Relaxed crystal structures

Li13P4N10Br3 (Fm-3m), relaxed in HSE06:
{"group": "Fm-3m", "cell": {"a": 13.973}, "sites": [["Li", "24e", 0.1422, 0, 0], ["Li", "32f", 0.3664, 0.3664, 0.3664], ["Li", "48h", 0, 0.1818, 0.1818], ["P", "32f", 0.1781, 0.1781, 0.1781], ["N", "32f", 0.1133, 0.1133, 0.1133], ["N", "48g", 0.1146, 0.25, 0.25], ["Br", "24e", 0.3158, 0, 0]]}

Ca2PN3 (Cmce), relaxed in HSE06:
{"group": "Cmce", "cell": {"a": 5.182, "b": 10.31, "c": 11.243}, "sites": [["Ca", "8f", 0, 0.0525, 0.1422], ["Ca", "8f", 0, 0.1379, 0.5739], ["P", "8f", 0, 0.2445, 0.3345], ["N", "8e", 0.25, 0.2882, 0.25], ["N", "8f", 0, 0.0893, 0.3596], ["N", "8f", 0, 0.1605, 0.9491]]}

Zn2InPN4 (Pc), relaxed in HSE06:
{"group": "Pn", "cell": {"a": 6.393, "b": 5.544, "c": 5.228, "beta": 90.03}, "sites": [["In", "2a", 0.25, 0.1715, 0], ["Zn", "2a", 0.7555, 0.1829, 0.0009], ["Zn", "2a", 0.0043, 0.3519, 0.4992], ["P", "2a", 0.0032, 0.6739, 0.0006], ["N", "2a", 0.9959, 0.3957, 0.888], ["N", "2a", 0.0106, 0.6745, 0.3154], ["N", "2a", 0.2183, 0.8057, 0.889], ["N", "2a", 0.7887, 0.8217, 0.9079]]}
